Relaxed structures: Pm-3n Cr3Si(110) on Pnma MoO3(100)

3 cells of Cr3Si(110) on 6 of MoO3(100), with [1-11] along [001]; the film is strained by +1.1% and +0.9% in the plane and −0.4% along its normal. The learned potential PET-MAD placed the film on the substrate, for up to three pairs of terminations. DFT then relaxed up to 6 Å on each side of the interface, with the rest of the substrate held and the rest of the film rigid, and the same atoms of each slab alone.

The interface (72 Cr, 36 Mo, 108 O and 24 Si atoms), relaxed in r2SCAN+rVV10:
240
Lattice="0 7.8029 0 -11.0606 0 0 0 0 46.08" pbc="T T F"
O -10.141 0.112 6.829
O -6.455 0.112 6.829
O -2.768 0.112 6.829
O -10.141 4.014 6.829
O -6.455 4.014 6.829
O -2.768 4.014 6.829
Mo -10.141 0.282 8.485
Mo -6.454 0.282 8.485
Mo -2.768 0.282 8.485
Mo -10.141 4.184 8.485
Mo -6.454 4.184 8.485
Mo -2.768 4.184 8.485
O -10.143 2.015 8.702
O -6.456 2.015 8.702
O -2.769 2.015 8.702
O -10.143 5.917 8.702
O -6.456 5.917 8.702
O -2.769 5.917 8.702
O -8.299 3.886 9.026
O -4.612 3.886 9.026
O -0.925 3.886 9.026
O -8.299 7.787 9.026
O -4.612 7.787 9.026
O -0.925 7.787 9.026
O -10.143 0.001 10.863
O -6.456 0.001 10.863
O -2.77 0.001 10.863
O -10.143 3.903 10.863
O -6.456 3.903 10.863
O -2.77 3.903 10.863
O -8.3 1.88 11.163
O -4.614 1.88 11.163
O -0.927 1.88 11.163
O -8.3 5.781 11.163
O -4.614 5.781 11.163
O -0.927 5.781 11.163
Mo -8.297 3.609 11.391
Mo -4.61 3.609 11.391
Mo -0.923 3.609 11.391
Mo -8.297 7.51 11.391
Mo -4.61 7.51 11.391
Mo -0.923 7.51 11.391
O -8.296 3.767 13.056
O -4.609 3.767 13.056
O -0.922 3.767 13.056
O -8.296 7.669 13.056
O -4.609 7.669 13.056
O -0.922 7.669 13.056
O -10.139 1.817 13.651
O -6.452 1.817 13.651
O -2.765 1.817 13.651
O -10.139 5.718 13.651
O -6.452 5.718 13.651
O -2.765 5.718 13.651
Mo -10.139 1.651 15.317
Mo -6.452 1.651 15.317
Mo -2.765 1.651 15.317
Mo -10.139 5.553 15.317
Mo -6.452 5.553 15.317
Mo -2.765 5.553 15.317
O -10.139 3.819 15.539
O -6.452 3.819 15.539
O -2.765 3.819 15.539
O -10.139 7.721 15.539
O -6.452 7.721 15.539
O -2.765 7.721 15.539
O -8.296 1.95 15.847
O -4.609 1.95 15.847
O -0.922 1.95 15.847
O -8.296 5.852 15.847
O -4.609 5.852 15.847
O -0.922 5.852 15.847
O -10.139 1.951 17.667
O -6.452 1.951 17.667
O -2.765 1.951 17.667
O -10.139 5.853 17.667
O -6.452 5.853 17.667
O -2.765 5.853 17.667
O -8.296 0.082 17.976
O -4.609 0.082 17.976
O -0.922 0.082 17.976
O -8.296 3.984 17.976
O -4.609 3.984 17.976
O -0.922 3.984 17.976
Mo -8.296 2.25 18.198
Mo -4.609 2.25 18.198
Mo -0.922 2.25 18.198
Mo -8.296 6.152 18.198
Mo -4.609 6.152 18.198
Mo -0.922 6.152 18.198
O -8.296 2.085 19.864
O -4.609 2.085 19.864
O -0.922 2.085 19.864
O -8.296 5.986 19.864
O -4.609 5.986 19.864
O -0.922 5.986 19.864
O -10.139 0.134 20.459
O -6.452 0.134 20.459
O -2.765 0.134 20.459
O -10.139 4.035 20.459
O -6.452 4.035 20.459
O -2.765 4.035 20.459
Mo -10.112 0.27 22.111
Mo -2.79 0.27 22.124
Mo -6.484 3.883 22.119
Mo -10.15 4.177 22.12
Mo -2.754 4.157 22.11
Mo -6.489 7.78 22.118
O -2.72 5.93 22.34
O -6.485 5.966 22.334
O -10.138 2.066 22.368
O -6.515 2.058 22.362
O -2.713 2.051 22.355
O -10.22 5.976 22.355
O -4.617 0.018 22.655
O -8.357 4.079 22.73
O -0.859 0.084 22.832
O -4.546 3.921 22.752
O -8.364 0.043 22.896
O -0.95 3.97 22.902
O -2.822 7.774 24.342
O -6.509 4.07 24.352
O -6.403 0.09 24.591
O -4.565 1.839 24.705
O -10.087 4.191 24.659
O -8.328 2.207 24.764
Mo -4.668 3.576 24.84
Mo -0.922 7.597 24.833
O -0.781 1.976 24.86
O -4.593 5.702 24.879
Mo -4.598 7.474 24.876
Mo -8.259 0.412 25.044
Mo -0.925 3.714 24.95
O -2.762 3.806 25.029
Mo -8.275 4.078 24.97
O -0.937 5.846 25.049
O -10.049 0.056 25.094
O -8.052 6.104 25.721
O -1.766 0.25 26.493
O -5.59 3.31 26.513
O -4.673 7.499 26.753
O -7.931 1.113 27.001
O -0.601 3.83 26.993
O -8.428 4.019 26.965
Cr -7.721 5.856 27.493
Cr -0.489 0.398 27.74
Cr -6.987 2.752 27.723
Cr -10.393 5.131 27.688
Cr -3.07 0.034 27.771
Cr -4.296 3.324 27.759
Cr -5.467 6.838 28.419
Cr -7.213 0.238 28.523
Cr -9.188 1.526 28.547
Cr -10.956 2.714 28.524
Cr -1.757 4.214 28.539
Cr -3.479 5.401 28.619
Cr -8.614 4.151 28.973
Cr -9.56 6.728 29.116
Cr -2.244 1.506 29.214
Cr -4.896 1.602 29.18
Cr -5.88 4.174 29.197
Cr -1.21 6.764 29.166
Si -7.242 2.215 30.033
Si -10.883 4.795 30.009
Si -7.284 6.059 29.995
Si -10.96 0.864 30.083
Si -3.562 3.476 30.082
Si -3.574 7.403 30.064
Cr -8.633 0.224 30.773
Cr -5.865 0.255 30.792
Cr -9.537 2.851 30.774
Cr -1.263 2.859 30.793
Cr -4.965 5.451 30.809
Cr -2.161 5.455 30.829
Cr -1.725 0.236 31.607
Cr -3.568 1.552 31.61
Cr -5.411 2.85 31.595
Cr -7.264 4.149 31.592
Cr -9.088 5.445 31.586
Cr -10.931 6.734 31.594
Cr -7.722 1.537 32.366
Cr -10.462 1.562 32.382
Cr -0.333 4.137 32.359
Cr -3.089 4.168 32.385
Cr -4.035 6.749 32.381
Cr -6.788 6.758 32.366
Si -5.406 0.897 33.167
Si -1.719 2.199 33.168
Si -9.093 3.498 33.167
Si -5.406 4.8 33.168
Si -1.719 6.099 33.167
Si -9.093 7.401 33.168
Cr -3.101 0.248 33.952
Cr -0.339 0.247 33.951
Cr -6.787 2.849 33.952
Cr -4.025 2.848 33.951
Cr -7.712 5.449 33.951
Cr -10.474 5.45 33.952
Cr -7.25 0.248 34.725
Cr -9.092 1.548 34.725
Cr -10.937 2.849 34.725
Cr -1.718 4.149 34.725
Cr -3.563 5.45 34.725
Cr -5.405 6.749 34.725
Cr -2.186 1.538 35.523
Cr -4.94 1.557 35.522
Cr -5.873 4.139 35.523
Cr -8.627 4.158 35.522
Cr -9.56 6.74 35.523
Cr -1.253 6.759 35.522
Si -10.935 0.9 36.295
Si -7.252 2.197 36.296
Si -3.561 3.501 36.295
Si -10.938 4.798 36.296
Si -7.248 6.102 36.295
Si -3.565 7.399 36.296
Cr -5.902 0.2 37.081
Cr -8.598 0.297 37.084
Cr -9.589 2.801 37.081
Cr -1.224 2.898 37.084
Cr -2.215 5.402 37.081
Cr -4.911 5.499 37.084
Cr -1.72 0.25 37.843
Cr -3.557 1.548 37.844
Cr -5.407 2.851 37.843
Cr -7.244 4.149 37.844
Cr -9.094 5.452 37.843
Cr -10.931 6.75 37.844
Cr -10.497 1.513 38.668
Cr -7.684 1.582 38.667
Cr -3.123 4.114 38.668
Cr -0.31 4.183 38.667
Cr -6.81 6.715 38.668
Cr -3.997 6.784 38.667
Si -5.416 0.878 39.333
Si -1.7 2.217 39.337
Si -9.102 3.479 39.333
Si -5.387 4.818 39.337
Si -1.729 6.08 39.333
Si -9.074 7.419 39.337

The strained slab of Pm-3n Cr3Si(110) alone (72 Cr and 24 Si atoms), relaxed in r2SCAN+rVV10:
96
Lattice="0 7.8029 0 -11.0606 0 0 0 0 25.6" pbc="T T F"
Cr -3.041 0.111 6.982
Cr -0.213 0.181 6.988
Cr -6.688 2.689 6.982
Cr -3.885 2.742 6.983
Cr -10.421 5.298 6.984
Cr -7.533 5.35 6.989
Cr -7.221 0.151 7.788
Cr -8.942 1.379 7.79
Cr -10.903 2.76 7.791
Cr -1.565 3.984 7.795
Cr -3.526 5.357 7.787
Cr -5.256 6.574 7.796
Cr -4.821 1.449 8.331
Cr -2.102 1.393 8.312
Cr -5.786 3.994 8.318
Cr -8.499 4.055 8.323
Cr -9.482 6.593 8.306
Cr -1.133 6.656 8.326
Si -10.839 0.765 9.28
Si -7.134 2.09 9.29
Si -3.464 3.365 9.278
Si -10.819 4.692 9.296
Si -7.155 5.967 9.282
Si -3.448 7.293 9.292
Cr -8.543 0.105 10.035
Cr -5.756 0.135 10.016
Cr -9.438 2.739 10.011
Cr -1.167 2.708 10.038
Cr -4.853 5.307 10.039
Cr -2.068 5.339 10.012
Cr -1.615 0.126 10.816
Cr -3.461 1.428 10.821
Cr -5.3 2.726 10.816
Cr -7.145 4.027 10.819
Cr -8.988 5.328 10.817
Cr -10.835 6.631 10.82
Cr -10.358 1.444 11.601
Cr -7.623 1.401 11.604
Cr -2.984 4.046 11.599
Cr -0.251 4.002 11.605
Cr -6.671 6.646 11.602
Cr -3.937 6.603 11.604
Si -5.303 0.774 12.393
Si -1.616 2.075 12.394
Si -8.99 3.375 12.393
Si -5.303 4.676 12.394
Si -1.616 5.976 12.393
Si -8.99 7.277 12.394
Cr -2.998 0.125 13.178
Cr -0.236 0.123 13.177
Cr -6.684 2.726 13.178
Cr -3.922 2.724 13.177
Cr -10.371 5.327 13.178
Cr -7.609 5.325 13.177
Cr -7.147 0.124 13.952
Cr -8.989 1.424 13.952
Cr -10.834 2.725 13.952
Cr -1.615 4.025 13.952
Cr -3.46 5.326 13.952
Cr -5.302 6.626 13.952
Cr -4.837 1.433 14.749
Cr -2.083 1.415 14.749
Cr -8.524 4.034 14.749
Cr -5.77 4.016 14.749
Cr -9.457 6.617 14.749
Cr -1.15 6.635 14.749
Si -10.832 0.776 15.522
Si -7.149 2.074 15.522
Si -3.458 3.377 15.522
Si -10.835 4.675 15.522
Si -7.145 5.978 15.522
Si -3.462 7.276 15.522
Cr -5.799 0.077 16.308
Cr -8.495 0.174 16.31
Cr -9.486 2.677 16.308
Cr -1.121 2.775 16.31
Cr -2.112 5.279 16.308
Cr -4.808 5.376 16.31
Cr -1.617 0.126 17.07
Cr -3.454 1.424 17.07
Cr -5.304 2.727 17.07
Cr -7.141 4.025 17.07
Cr -8.991 5.328 17.07
Cr -10.828 6.626 17.07
Cr -10.394 1.389 17.894
Cr -7.581 1.458 17.893
Cr -3.02 3.99 17.894
Cr -0.207 4.059 17.893
Cr -6.707 6.591 17.894
Cr -3.894 6.66 17.893
Si -5.313 0.755 18.56
Si -1.597 2.093 18.564
Si -8.999 3.356 18.56
Si -5.284 4.694 18.564
Si -1.626 5.957 18.56
Si -8.971 7.295 18.564

The interface (72 Cr, 36 Mo, 108 O and 24 Si atoms), relaxed in r2SCAN+rVV10:
240
Lattice="0 7.8029 0 -11.0606 0 0 0 0 48" pbc="T T F"
O -10.141 0.112 7.35
O -6.455 0.112 7.35
O -2.768 0.112 7.35
O -10.141 4.014 7.35
O -6.455 4.014 7.35
O -2.768 4.014 7.35
Mo -10.141 0.282 9.007
Mo -6.454 0.282 9.007
Mo -2.768 0.282 9.007
Mo -10.141 4.184 9.007
Mo -6.454 4.184 9.007
Mo -2.768 4.184 9.007
O -10.143 2.015 9.223
O -6.456 2.015 9.223
O -2.769 2.015 9.223
O -10.143 5.917 9.223
O -6.456 5.917 9.223
O -2.769 5.917 9.223
O -8.299 3.886 9.548
O -4.612 3.886 9.548
O -0.925 3.886 9.548
O -8.299 7.787 9.548
O -4.612 7.787 9.548
O -0.925 7.787 9.548
O -10.143 0.001 11.385
O -6.456 0.001 11.385
O -2.77 0.001 11.385
O -10.143 3.903 11.385
O -6.456 3.903 11.385
O -2.77 3.903 11.385
O -8.3 1.88 11.684
O -4.614 1.88 11.684
O -0.927 1.88 11.684
O -8.3 5.781 11.684
O -4.614 5.781 11.684
O -0.927 5.781 11.684
Mo -8.297 3.609 11.912
Mo -4.61 3.609 11.912
Mo -0.923 3.609 11.912
Mo -8.297 7.51 11.912
Mo -4.61 7.51 11.912
Mo -0.923 7.51 11.912
O -8.296 3.767 13.577
O -4.609 3.767 13.577
O -0.922 3.767 13.577
O -8.296 7.669 13.577
O -4.609 7.669 13.577
O -0.922 7.669 13.577
O -10.139 1.817 14.172
O -6.452 1.817 14.172
O -2.765 1.817 14.172
O -10.139 5.718 14.172
O -6.452 5.718 14.172
O -2.765 5.718 14.172
Mo -10.139 1.651 15.838
Mo -6.452 1.651 15.838
Mo -2.765 1.651 15.838
Mo -10.139 5.553 15.838
Mo -6.452 5.553 15.838
Mo -2.765 5.553 15.838
O -10.139 3.819 16.06
O -6.452 3.819 16.06
O -2.765 3.819 16.06
O -10.139 7.721 16.06
O -6.452 7.721 16.06
O -2.765 7.721 16.06
O -8.296 1.95 16.368
O -4.609 1.95 16.368
O -0.922 1.95 16.368
O -8.296 5.852 16.368
O -4.609 5.852 16.368
O -0.922 5.852 16.368
O -10.139 1.951 18.189
O -6.452 1.951 18.189
O -2.765 1.951 18.189
O -10.139 5.853 18.189
O -6.452 5.853 18.189
O -2.765 5.853 18.189
O -8.296 0.082 18.497
O -4.609 0.082 18.497
O -0.922 0.082 18.497
O -8.296 3.984 18.497
O -4.609 3.984 18.497
O -0.922 3.984 18.497
Mo -8.296 2.25 18.719
Mo -4.609 2.25 18.719
Mo -0.922 2.25 18.719
Mo -8.296 6.152 18.719
Mo -4.609 6.152 18.719
Mo -0.922 6.152 18.719
O -8.296 2.085 20.385
O -4.609 2.085 20.385
O -0.922 2.085 20.385
O -8.296 5.986 20.385
O -4.609 5.986 20.385
O -0.922 5.986 20.385
O -10.139 0.134 20.98
O -6.452 0.134 20.98
O -2.765 0.134 20.98
O -10.139 4.035 20.98
O -6.452 4.035 20.98
O -2.765 4.035 20.98
Mo -6.428 0.012 22.632
Mo -10.13 0.279 22.642
Mo -6.478 3.906 22.645
Mo -2.763 3.896 22.631
Mo -10.155 4.203 22.639
Mo -2.787 7.801 22.632
O -10.156 2.083 22.857
O -6.431 2.101 22.89
O -2.783 2.091 22.881
O -10.142 6.016 22.859
O -6.397 6.029 22.866
O -2.833 6 22.885
O -8.299 4.068 23.199
O -8.241 0.117 23.346
O -0.955 0.064 23.29
O -0.984 4.081 23.317
O -4.612 0.207 23.361
O -4.58 4.071 23.38
O -10.141 0.22 24.963
O -10.104 4.102 24.954
O -6.554 4.199 24.966
O -0.96 1.986 25.184
O -2.701 0.142 25.332
O -8.255 2.134 25.27
Mo -8.294 0.008 25.429
Mo -4.585 0.441 25.448
O -4.635 2.2 25.421
Mo -4.629 4.33 25.384
O -4.584 6.066 25.405
Mo -0.88 7.634 25.354
O -6.454 0.193 25.477
Mo -0.904 3.693 25.466
Mo -8.32 3.866 25.48
O -2.752 4.03 25.535
O -0.864 5.893 25.538
O -8.356 6.075 25.717
O -0.348 0.22 27.247
O -4.432 0.149 27.291
O -8.692 0.697 27.3
O -0.491 3.451 27.269
O -5.332 4.047 27.262
O -8.361 3.828 27.35
Si -10.028 0.369 28.229
Si -6.007 2.893 28.293
Si -2.546 5.619 28.313
Cr -8.323 2.314 28.758
Cr -0.386 2.89 28.917
Cr -8.108 4.908 28.921
Cr -4.652 4.804 28.955
Cr -1.15 7.378 28.958
Cr -4.075 7.751 28.953
Cr -6.217 1.082 29.826
Cr -9.934 6.343 29.843
Cr -8.099 7.559 29.825
Cr -4.383 2.371 29.935
Cr -2.588 3.725 29.891
Cr -0.751 5.014 29.883
Cr -2.106 1.078 30.394
Cr -10.444 1.211 30.377
Cr -9.489 3.724 30.38
Cr -6.786 3.786 30.395
Cr -5.786 6.276 30.354
Cr -3.082 6.361 30.545
Si -8.12 1.795 31.228
Si -0.718 3.026 31.35
Si -4.46 4.393 31.343
Si -8.095 5.64 31.327
Si -0.747 7.015 31.327
Si -4.409 0.419 31.367
Cr -5.824 2.423 32.087
Cr -3.025 2.409 32.115
Cr -10.414 5.016 32.094
Cr -2.123 5.018 32.12
Cr -9.496 7.648 32.068
Cr -6.738 7.604 32.074
Cr -0.727 1.113 32.888
Cr -9.933 2.4 32.868
Cr -8.108 3.699 32.877
Cr -6.282 5.012 32.88
Cr -4.423 6.31 32.897
Cr -2.573 7.612 32.903
Cr -7.639 1.086 33.627
Cr -4.89 1.121 33.662
Cr -3.947 3.687 33.662
Cr -1.195 3.719 33.671
Cr -8.577 6.326 33.653
Cr -0.26 6.294 33.659
Si -9.95 0.458 34.456
Si -2.577 1.759 34.455
Si -6.264 3.059 34.456
Si -9.95 4.36 34.455
Si -2.577 5.66 34.456
Si -6.264 6.961 34.455
Cr -8.57 2.41 35.239
Cr -0.271 2.408 35.24
Cr -7.645 5.009 35.24
Cr -4.883 5.011 35.239
Cr -3.958 7.61 35.24
Cr -1.196 7.612 35.239
Cr -6.258 1.111 36.019
Cr -4.424 2.405 36.018
Cr -2.571 3.712 36.019
Cr -0.737 5.006 36.018
Cr -9.945 6.313 36.019
Cr -8.111 7.607 36.018
Cr -10.406 1.102 36.834
Cr -2.101 1.09 36.774
Cr -9.475 3.691 36.774
Cr -6.719 3.702 36.834
Cr -5.788 6.292 36.774
Cr -3.032 6.303 36.834
Si -8.097 1.745 37.546
Si -4.41 4.346 37.546
Si -0.723 6.947 37.546
Si -4.426 0.466 37.557
Si -0.739 3.067 37.557
Si -8.113 5.668 37.557
Cr -3.078 2.464 38.405
Cr -10.452 5.065 38.405
Cr -6.765 7.666 38.405
Cr -5.779 2.378 38.529
Cr -2.092 4.979 38.529
Cr -9.466 7.58 38.529
Cr -0.793 1.086 39.077
Cr -9.907 2.459 39.077
Cr -8.166 3.687 39.077
Cr -6.22 5.06 39.077
Cr -4.479 6.288 39.077
Cr -2.534 7.661 39.077
Cr -7.621 1.069 39.825
Cr -3.934 3.67 39.825
Cr -0.247 6.271 39.825
Cr -4.758 0.939 39.906
Cr -1.071 3.54 39.906
Cr -8.445 6.141 39.906
Si -2.567 1.751 40.688
Si -9.941 4.352 40.688
Si -6.254 6.953 40.688

The strained slab of Pm-3n Cr3Si(110) alone (72 Cr and 24 Si atoms), relaxed in r2SCAN+rVV10:
96
Lattice="0 7.8029 0 -11.0606 0 0 0 0 25.6" pbc="T T F"
Si -9.978 0.366 6.571
Si -6.292 2.967 6.571
Si -2.605 5.568 6.571
Cr -8.468 2.135 7.332
Cr -4.781 4.736 7.332
Cr -1.094 7.337 7.332
Cr -0.303 2.296 7.375
Cr -7.677 4.897 7.375
Cr -3.99 7.498 7.375
Cr -6.243 1.051 8.162
Cr -4.498 2.284 8.159
Cr -2.556 3.652 8.162
Cr -0.811 4.886 8.159
Cr -9.93 6.253 8.162
Cr -8.185 7.486 8.159
Cr -2.112 0.963 8.687
Cr -9.485 3.564 8.687
Cr -5.799 6.165 8.687
Cr -10.472 1.058 8.848
Cr -6.785 3.659 8.848
Cr -3.099 6.26 8.848
Si -4.433 0.339 9.677
Si -8.131 1.657 9.682
Si -0.746 2.94 9.677
Si -4.444 4.258 9.682
Si -8.119 5.541 9.677
Si -0.757 6.859 9.682
Cr -3.047 2.289 10.418
Cr -10.421 4.89 10.418
Cr -6.734 7.491 10.418
Cr -5.821 2.298 10.467
Cr -2.134 4.899 10.467
Cr -9.508 7.5 10.467
Cr -0.756 0.996 11.227
Cr -9.963 2.3 11.225
Cr -8.129 3.597 11.227
Cr -6.276 4.901 11.225
Cr -4.442 6.198 11.227
Cr -2.59 7.502 11.225
Cr -7.644 0.967 12.004
Cr -4.905 1.008 12.01
Cr -3.958 3.568 12.004
Cr -1.218 3.609 12.01
Cr -8.592 6.21 12.01
Cr -0.271 6.169 12.004
Si -9.967 0.344 12.802
Si -2.593 1.645 12.801
Si -6.28 2.945 12.802
Si -9.967 4.246 12.801
Si -2.593 5.546 12.802
Si -6.28 6.847 12.801
Cr -8.586 2.296 13.585
Cr -0.287 2.294 13.586
Cr -7.661 4.895 13.586
Cr -4.899 4.897 13.585
Cr -3.974 7.496 13.586
Cr -1.212 7.498 13.585
Cr -6.274 0.997 14.365
Cr -4.44 2.291 14.364
Cr -2.587 3.598 14.365
Cr -0.753 4.892 14.364
Cr -9.961 6.199 14.365
Cr -8.127 7.493 14.364
Cr -2.117 0.976 15.121
Cr -9.491 3.577 15.121
Cr -5.804 6.178 15.121
Cr -10.422 0.988 15.18
Cr -6.735 3.588 15.18
Cr -3.048 6.189 15.18
Si -4.442 0.352 15.904
Si -8.113 1.631 15.892
Si -0.755 2.953 15.904
Si -4.426 4.232 15.892
Si -8.129 5.554 15.904
Si -0.739 6.833 15.892
Cr -3.094 2.35 16.751
Cr -10.468 4.951 16.751
Cr -6.781 7.552 16.751
Cr -5.795 2.264 16.875
Cr -2.108 4.865 16.875
Cr -9.482 7.466 16.875
Cr -0.809 0.972 17.423
Cr -9.923 2.345 17.423
Cr -8.182 3.573 17.423
Cr -6.237 4.946 17.423
Cr -4.496 6.174 17.423
Cr -2.55 7.547 17.423
Cr -7.637 0.955 18.171
Cr -3.95 3.556 18.171
Cr -0.264 6.157 18.171
Cr -4.774 0.825 18.252
Cr -1.087 3.426 18.252
Cr -8.461 6.027 18.252
Si -2.584 1.637 19.035
Si -9.957 4.238 19.035
Si -6.271 6.839 19.035

The interface (72 Cr, 36 Mo, 108 O and 24 Si atoms), relaxed in r2SCAN+rVV10:
240
Lattice="0 7.8029 0 -11.0606 0 0 0 0 46.08" pbc="T T F"
O -10.141 0.112 6.553
O -6.455 0.112 6.553
O -2.768 0.112 6.553
O -10.141 4.014 6.553
O -6.455 4.014 6.553
O -2.768 4.014 6.553
Mo -10.141 0.282 8.21
Mo -6.454 0.282 8.21
Mo -2.768 0.282 8.21
Mo -10.141 4.184 8.21
Mo -6.454 4.184 8.21
Mo -2.768 4.184 8.21
O -10.143 2.015 8.426
O -6.456 2.015 8.426
O -2.769 2.015 8.426
O -10.143 5.917 8.426
O -6.456 5.917 8.426
O -2.769 5.917 8.426
O -8.299 3.886 8.751
O -4.612 3.886 8.751
O -0.925 3.886 8.751
O -8.299 7.787 8.751
O -4.612 7.787 8.751
O -0.925 7.787 8.751
O -10.143 0.001 10.588
O -6.456 0.001 10.588
O -2.77 0.001 10.588
O -10.143 3.903 10.588
O -6.456 3.903 10.588
O -2.77 3.903 10.588
O -8.3 1.88 10.887
O -4.614 1.88 10.887
O -0.927 1.88 10.887
O -8.3 5.781 10.887
O -4.614 5.781 10.887
O -0.927 5.781 10.887
Mo -8.297 3.609 11.115
Mo -4.61 3.609 11.115
Mo -0.923 3.609 11.115
Mo -8.297 7.51 11.115
Mo -4.61 7.51 11.115
Mo -0.923 7.51 11.115
O -8.296 3.767 12.78
O -4.609 3.767 12.78
O -0.922 3.767 12.78
O -8.296 7.669 12.78
O -4.609 7.669 12.78
O -0.922 7.669 12.78
O -10.139 1.817 13.375
O -6.452 1.817 13.375
O -2.765 1.817 13.375
O -10.139 5.718 13.375
O -6.452 5.718 13.375
O -2.765 5.718 13.375
Mo -10.139 1.651 15.041
Mo -6.452 1.651 15.041
Mo -2.765 1.651 15.041
Mo -10.139 5.553 15.041
Mo -6.452 5.553 15.041
Mo -2.765 5.553 15.041
O -10.139 3.819 15.263
O -6.452 3.819 15.263
O -2.765 3.819 15.263
O -10.139 7.721 15.263
O -6.452 7.721 15.263
O -2.765 7.721 15.263
O -8.296 1.95 15.571
O -4.609 1.95 15.571
O -0.922 1.95 15.571
O -8.296 5.852 15.571
O -4.609 5.852 15.571
O -0.922 5.852 15.571
O -10.139 1.951 17.392
O -6.452 1.951 17.392
O -2.765 1.951 17.392
O -10.139 5.853 17.392
O -6.452 5.853 17.392
O -2.765 5.853 17.392
O -8.296 0.082 17.7
O -4.609 0.082 17.7
O -0.922 0.082 17.7
O -8.296 3.984 17.7
O -4.609 3.984 17.7
O -0.922 3.984 17.7
Mo -8.296 2.25 17.922
Mo -4.609 2.25 17.922
Mo -0.922 2.25 17.922
Mo -8.296 6.152 17.922
Mo -4.609 6.152 17.922
Mo -0.922 6.152 17.922
O -8.296 2.085 19.588
O -4.609 2.085 19.588
O -0.922 2.085 19.588
O -8.296 5.986 19.588
O -4.609 5.986 19.588
O -0.922 5.986 19.588
O -10.139 0.134 20.183
O -6.452 0.134 20.183
O -2.765 0.134 20.183
O -10.139 4.035 20.183
O -6.452 4.035 20.183
O -2.765 4.035 20.183
Mo -10.144 0.248 21.848
Mo -6.473 0.168 21.837
Mo -2.764 0.249 21.848
Mo -10.136 4.149 21.85
Mo -6.461 4.09 21.847
Mo -2.749 4.137 21.84
O -10.162 2.041 22.068
O -6.458 1.995 22.083
O -2.748 2.063 22.069
O -10.165 5.946 22.075
O -6.476 5.931 22.087
O -2.732 5.941 22.078
O -8.317 3.932 22.422
O -8.315 0.019 22.537
O -4.623 0.025 22.484
O -0.919 0.097 22.506
O -4.568 3.993 22.506
O -0.935 3.983 22.607
O -6.505 3.897 24.147
O -2.745 0.118 24.154
O -10.207 0.079 24.271
O -10.043 3.965 24.258
O -4.605 1.891 24.427
O -8.312 1.787 24.588
Mo -8.272 3.532 24.64
Mo -4.601 3.599 24.57
O -8.256 5.73 24.624
O -4.617 5.803 24.64
Mo -8.345 7.449 24.641
Mo -4.628 7.526 24.566
O -6.475 7.769 24.556
O -0.898 2.077 24.719
Mo -0.885 3.805 24.698
O -2.777 3.928 24.681
O -0.967 5.934 24.689
Mo -0.957 7.682 24.667
O -4.359 0.099 26.377
O -4.962 3.667 26.402
O -1.068 0.252 26.457
O -8.187 3.529 26.458
O -0.547 4.259 26.594
O -8.678 7.345 26.589
Si -1.024 1.128 27.918
Si -8.279 2.695 27.942
Si -4.671 3.871 27.996
Si -0.992 5.101 27.967
Si -8.32 6.502 27.983
Si -4.632 7.76 27.988
Cr -9.739 0.708 28.694
Cr -6.882 0.762 28.745
Cr -10.633 3.111 28.681
Cr -2.416 3.059 28.752
Cr -6.057 5.825 28.778
Cr -3.244 5.796 28.769
Cr -4.656 1.909 29.545
Cr -8.336 4.56 29.532
Cr -10.18 5.812 29.513
Cr -0.972 7.059 29.517
Cr -2.814 0.591 29.555
Cr -6.487 3.225 29.567
Cr -1.457 4.406 30.243
Cr -7.848 7.219 30.242
Cr -8.852 1.889 30.272
Cr -0.455 1.926 30.266
Cr -4.151 4.564 30.297
Cr -5.152 7.059 30.296
Si -10.184 3.876 31.049
Si -6.492 1.271 31.097
Si -2.814 2.546 31.094
Si -6.508 5.173 31.089
Si -2.795 6.452 31.084
Si -10.186 7.742 31.051
Cr -4.187 0.616 31.884
Cr -1.427 0.592 31.876
Cr -7.878 3.228 31.878
Cr -5.115 3.204 31.885
Cr -8.795 5.822 31.872
Cr -0.51 5.8 31.872
Cr -8.349 0.612 32.632
Cr -10.183 1.909 32.626
Cr -0.958 3.207 32.631
Cr -2.807 4.507 32.642
Cr -4.651 5.812 32.639
Cr -6.498 7.115 32.643
Cr -6.034 1.91 33.435
Cr -3.271 1.909 33.435
Cr -9.721 4.511 33.435
Cr -6.958 4.51 33.435
Cr -10.645 7.111 33.435
Cr -2.348 7.112 33.435
Si -0.966 1.259 34.218
Si -8.34 2.56 34.219
Si -4.653 3.86 34.218
Si -0.966 5.161 34.219
Si -8.34 6.461 34.218
Si -4.653 7.762 34.219
Cr -9.712 0.624 34.995
Cr -6.969 0.593 34.992
Cr -10.656 3.194 34.992
Cr -2.338 3.225 34.995
Cr -6.025 5.826 34.995
Cr -3.282 5.795 34.992
Cr -2.81 0.609 35.782
Cr -4.653 1.909 35.783
Cr -6.497 3.21 35.782
Cr -8.34 4.51 35.783
Cr -10.183 5.811 35.782
Cr -0.966 7.111 35.783
Cr -8.808 1.899 36.563
Cr -0.498 1.916 36.562
Cr -4.185 4.517 36.562
Cr -1.434 4.5 36.563
Cr -7.872 7.118 36.562
Cr -5.121 7.101 36.563
Si -6.483 1.278 37.29
Si -2.822 2.54 37.295
Si -10.17 3.879 37.29
Si -6.509 5.14 37.295
Si -2.796 6.48 37.29
Si -10.196 7.742 37.295
Cr -1.463 0.559 38.295
Cr -4.158 0.657 38.297
Cr -5.15 3.16 38.295
Cr -7.845 3.258 38.297
Cr -8.837 5.761 38.295
Cr -0.471 5.859 38.297
Cr -8.33 0.601 38.773
Cr -10.187 1.911 38.77
Cr -0.956 3.202 38.773
Cr -2.814 4.512 38.77
Cr -4.643 5.803 38.773
Cr -6.5 7.113 38.77
Cr -6.077 1.863 39.565
Cr -3.236 1.953 39.567
Cr -9.764 4.464 39.565
Cr -6.922 4.554 39.567
Cr -2.39 7.065 39.565
Cr -10.609 7.155 39.567
